Relaxed structures from a DFT study of CH2CHCH2 adsorbed on Ir(111)

They can include metastable forms and reference structures, such as a clean host or a free molecule. Learned potentials proposed many of the starting structures, and made any amorphous part.

A slab (C3H5Ir96), relaxed in rev-vdW-DF2 with the first 64 atoms held:
104
Lattice="10.9144 0 0 -5.4572 9.4522 0 0 0 27.5" pbc="T T F"
Ir 1.364 0.788 6
Ir 4.093 0.788 6
Ir 6.822 0.788 6
Ir 9.55 0.788 6
Ir 0 3.151 6
Ir 2.729 3.151 6
Ir 5.457 3.151 6
Ir 8.186 3.151 6
Ir -1.364 5.514 6
Ir 1.364 5.514 6
Ir 4.093 5.514 6
Ir 6.822 5.514 6
Ir -2.729 7.877 6
Ir 0 7.877 6
Ir 2.729 7.877 6
Ir 5.457 7.877 6
Ir 0 0 8.228
Ir 2.729 0 8.228
Ir 5.457 0 8.228
Ir 8.186 0 8.228
Ir -1.364 2.363 8.228
Ir 1.364 2.363 8.228
Ir 4.093 2.363 8.228
Ir 6.822 2.363 8.228
Ir -2.729 4.726 8.228
Ir 0 4.726 8.228
Ir 2.729 4.726 8.228
Ir 5.457 4.726 8.228
Ir -4.093 7.089 8.228
Ir -1.364 7.089 8.228
Ir 1.364 7.089 8.228
Ir 4.093 7.089 8.228
Ir 0 1.575 10.456
Ir 2.729 1.575 10.456
Ir 5.457 1.575 10.456
Ir 8.186 1.575 10.456
Ir -1.364 3.938 10.456
Ir 1.364 3.938 10.456
Ir 4.093 3.938 10.456
Ir 6.822 3.938 10.456
Ir -2.729 6.301 10.456
Ir 0 6.301 10.456
Ir 2.729 6.301 10.456
Ir 5.457 6.301 10.456
Ir -4.093 8.665 10.456
Ir -1.364 8.665 10.456
Ir 1.364 8.665 10.456
Ir 4.093 8.665 10.456
Ir 1.364 0.788 12.684
Ir 4.093 0.788 12.684
Ir 6.822 0.788 12.684
Ir 9.55 0.788 12.684
Ir 0 3.151 12.684
Ir 2.729 3.151 12.684
Ir 5.457 3.151 12.684
Ir 8.186 3.151 12.684
Ir -1.364 5.514 12.684
Ir 1.364 5.514 12.684
Ir 4.093 5.514 12.684
Ir 6.822 5.514 12.684
Ir -2.729 7.877 12.684
Ir 0 7.877 12.684
Ir 2.729 7.877 12.684
Ir 5.457 7.877 12.684
Ir 2.736 -0.001 14.897
Ir 1.371 2.365 14.893
Ir 4.096 2.361 14.9
Ir 6.825 2.356 14.894
Ir 9.552 2.355 14.894
Ir -2.724 4.722 14.896
Ir 0.011 4.729 14.893
Ir 5.457 4.726 14.894
Ir 2.733 4.75 14.932
Ir -4.092 7.086 14.895
Ir -1.354 7.089 14.894
Ir 1.381 7.094 14.935
Ir 4.086 7.084 14.909
Ir 0.026 9.435 14.936
Ir 2.727 9.439 14.909
Ir 5.447 9.438 14.911
Ir 0.014 1.574 17.081
Ir 2.736 1.57 17.079
Ir 5.463 1.59 17.078
Ir 8.2 1.594 17.071
Ir -1.354 3.927 17.081
Ir 1.36 3.916 17.074
Ir 4.118 3.915 17.078
Ir 6.833 3.932 17.08
Ir -2.72 6.293 17.079
Ir -0.033 6.271 17.07
Ir 5.495 6.285 17.073
Ir -4.075 8.658 17.079
Ir -1.38 8.654 17.077
Ir 4.146 8.681 17.078
Ir 2.741 6.258 17.19
Ir 1.342 8.679 17.192
C 2.69 6.372 19.332
C 2.612 7.809 19.275
C 1.399 8.577 19.337
H 3.563 8.366 19.369
H 6.953 0.143 19.725
H 1.796 5.863 19.708
H 3.626 5.962 19.722
H 0.516 8.046 19.707

A slab (C3H5Ir96), relaxed in rev-vdW-DF2 with the first 64 atoms held:
104
Lattice="10.9144 0 0 -5.4572 9.4522 0 0 0 27.5" pbc="T T F"
Ir 1.364 0.788 6
Ir 4.093 0.788 6
Ir 6.822 0.788 6
Ir 9.55 0.788 6
Ir 0 3.151 6
Ir 2.729 3.151 6
Ir 5.457 3.151 6
Ir 8.186 3.151 6
Ir -1.364 5.514 6
Ir 1.364 5.514 6
Ir 4.093 5.514 6
Ir 6.822 5.514 6
Ir -2.729 7.877 6
Ir 0 7.877 6
Ir 2.729 7.877 6
Ir 5.457 7.877 6
Ir 0 0 8.228
Ir 2.729 0 8.228
Ir 5.457 0 8.228
Ir 8.186 0 8.228
Ir -1.364 2.363 8.228
Ir 1.364 2.363 8.228
Ir 4.093 2.363 8.228
Ir 6.822 2.363 8.228
Ir -2.729 4.726 8.228
Ir 0 4.726 8.228
Ir 2.729 4.726 8.228
Ir 5.457 4.726 8.228
Ir -4.093 7.089 8.228
Ir -1.364 7.089 8.228
Ir 1.364 7.089 8.228
Ir 4.093 7.089 8.228
Ir 0 1.575 10.456
Ir 2.729 1.575 10.456
Ir 5.457 1.575 10.456
Ir 8.186 1.575 10.456
Ir -1.364 3.938 10.456
Ir 1.364 3.938 10.456
Ir 4.093 3.938 10.456
Ir 6.822 3.938 10.456
Ir -2.729 6.301 10.456
Ir 0 6.301 10.456
Ir 2.729 6.301 10.456
Ir 5.457 6.301 10.456
Ir -4.093 8.665 10.456
Ir -1.364 8.665 10.456
Ir 1.364 8.665 10.456
Ir 4.093 8.665 10.456
Ir 1.364 0.788 12.684
Ir 4.093 0.788 12.684
Ir 6.822 0.788 12.684
Ir 9.55 0.788 12.684
Ir 0 3.151 12.684
Ir 2.729 3.151 12.684
Ir 5.457 3.151 12.684
Ir 8.186 3.151 12.684
Ir -1.364 5.514 12.684
Ir 1.364 5.514 12.684
Ir 4.093 5.514 12.684
Ir 6.822 5.514 12.684
Ir -2.729 7.877 12.684
Ir 0 7.877 12.684
Ir 2.729 7.877 12.684
Ir 5.457 7.877 12.684
Ir 0.011 0.005 14.894
Ir 2.744 0.003 14.924
Ir 1.389 2.346 14.934
Ir 4.084 2.344 14.924
Ir -1.356 2.365 14.897
Ir 6.821 2.357 14.895
Ir -2.719 4.732 14.894
Ir 0.005 4.726 14.905
Ir 2.734 4.717 14.893
Ir 5.46 4.72 14.897
Ir -4.082 7.098 14.9
Ir -1.358 7.104 14.914
Ir 1.365 7.091 14.896
Ir 4.096 7.087 14.897
Ir -0.014 9.448 14.911
Ir 2.729 9.451 14.899
Ir -0.016 1.573 17.077
Ir 5.51 1.585 17.063
Ir 8.201 1.574 17.08
Ir -1.359 3.939 17.08
Ir 6.837 3.938 17.081
Ir 1.366 3.957 17.075
Ir 4.112 3.957 17.069
Ir -2.724 6.288 17.073
Ir 0.02 6.292 17.08
Ir 2.74 6.298 17.08
Ir 5.468 6.293 17.082
Ir -4.124 8.638 17.064
Ir 1.392 8.658 17.078
Ir 4.098 8.659 17.078
Ir -1.334 8.649 17.173
Ir 2.725 1.592 17.285
C 2.811 0.497 19.305
C -1.521 9.002 19.271
C 2.936 1.909 19.424
H 1.821 0.063 19.497
H -0.578 9.422 19.645
H 3.915 2.329 19.672
H -1.748 8.038 19.742
H 2.085 2.479 19.803

A slab (C3H5Ir96), relaxed in rev-vdW-DF2 with the first 64 atoms held:
104
Lattice="10.9144 0 0 -5.4572 9.4522 0 0 0 27.5" pbc="T T F"
Ir 1.364 0.788 6
Ir 4.093 0.788 6
Ir 6.822 0.788 6
Ir 9.55 0.788 6
Ir 0 3.151 6
Ir 2.729 3.151 6
Ir 5.457 3.151 6
Ir 8.186 3.151 6
Ir -1.364 5.514 6
Ir 1.364 5.514 6
Ir 4.093 5.514 6
Ir 6.822 5.514 6
Ir -2.729 7.877 6
Ir 0 7.877 6
Ir 2.729 7.877 6
Ir 5.457 7.877 6
Ir 0 0 8.228
Ir 2.729 0 8.228
Ir 5.457 0 8.228
Ir 8.186 0 8.228
Ir -1.364 2.363 8.228
Ir 1.364 2.363 8.228
Ir 4.093 2.363 8.228
Ir 6.822 2.363 8.228
Ir -2.729 4.726 8.228
Ir 0 4.726 8.228
Ir 2.729 4.726 8.228
Ir 5.457 4.726 8.228
Ir -4.093 7.089 8.228
Ir -1.364 7.089 8.228
Ir 1.364 7.089 8.228
Ir 4.093 7.089 8.228
Ir 0 1.575 10.456
Ir 2.729 1.575 10.456
Ir 5.457 1.575 10.456
Ir 8.186 1.575 10.456
Ir -1.364 3.938 10.456
Ir 1.364 3.938 10.456
Ir 4.093 3.938 10.456
Ir 6.822 3.938 10.456
Ir -2.729 6.301 10.456
Ir 0 6.301 10.456
Ir 2.729 6.301 10.456
Ir 5.457 6.301 10.456
Ir -4.093 8.665 10.456
Ir -1.364 8.665 10.456
Ir 1.364 8.665 10.456
Ir 4.093 8.665 10.456
Ir 1.364 0.788 12.684
Ir 4.093 0.788 12.684
Ir 6.822 0.788 12.684
Ir 9.55 0.788 12.684
Ir 0 3.151 12.684
Ir 2.729 3.151 12.684
Ir 5.457 3.151 12.684
Ir 8.186 3.151 12.684
Ir -1.364 5.514 12.684
Ir 1.364 5.514 12.684
Ir 4.093 5.514 12.684
Ir 6.822 5.514 12.684
Ir -2.729 7.877 12.684
Ir 0 7.877 12.684
Ir 2.729 7.877 12.684
Ir 5.457 7.877 12.684
Ir -1.354 2.367 14.896
Ir 1.372 2.361 14.906
Ir 4.099 2.355 14.894
Ir 6.83 2.358 14.902
Ir -2.714 4.738 14.911
Ir 0.001 4.742 14.904
Ir 2.73 4.725 14.897
Ir 5.467 4.725 14.894
Ir -4.074 7.084 14.913
Ir -1.363 7.088 14.934
Ir 1.351 7.08 14.904
Ir 4.098 7.083 14.906
Ir -5.44 9.442 14.903
Ir -2.715 9.438 14.913
Ir -0.003 9.433 14.911
Ir 2.73 9.441 14.896
Ir 0.02 1.559 17.082
Ir 2.742 1.582 17.078
Ir 5.476 1.587 17.077
Ir 8.208 1.562 17.078
Ir -1.342 3.891 17.061
Ir 1.381 3.933 17.084
Ir 4.106 3.931 17.078
Ir 6.821 3.916 17.077
Ir 2.741 6.29 17.084
Ir 5.458 6.286 17.078
Ir -4.083 8.658 17.078
Ir 1.416 8.668 17.061
Ir 4.117 8.655 17.082
Ir -2.738 6.253 17.168
Ir 0.009 6.296 17.201
Ir -1.327 8.696 17.168
C -2.144 6.105 19.216
C -0.815 6.771 19.193
C -0.903 8.256 19.216
H -2.113 5.059 19.548
H 0.018 8.752 19.549
H -0.017 6.31 19.798
H -2.924 6.659 19.763
H -1.773 8.653 19.763
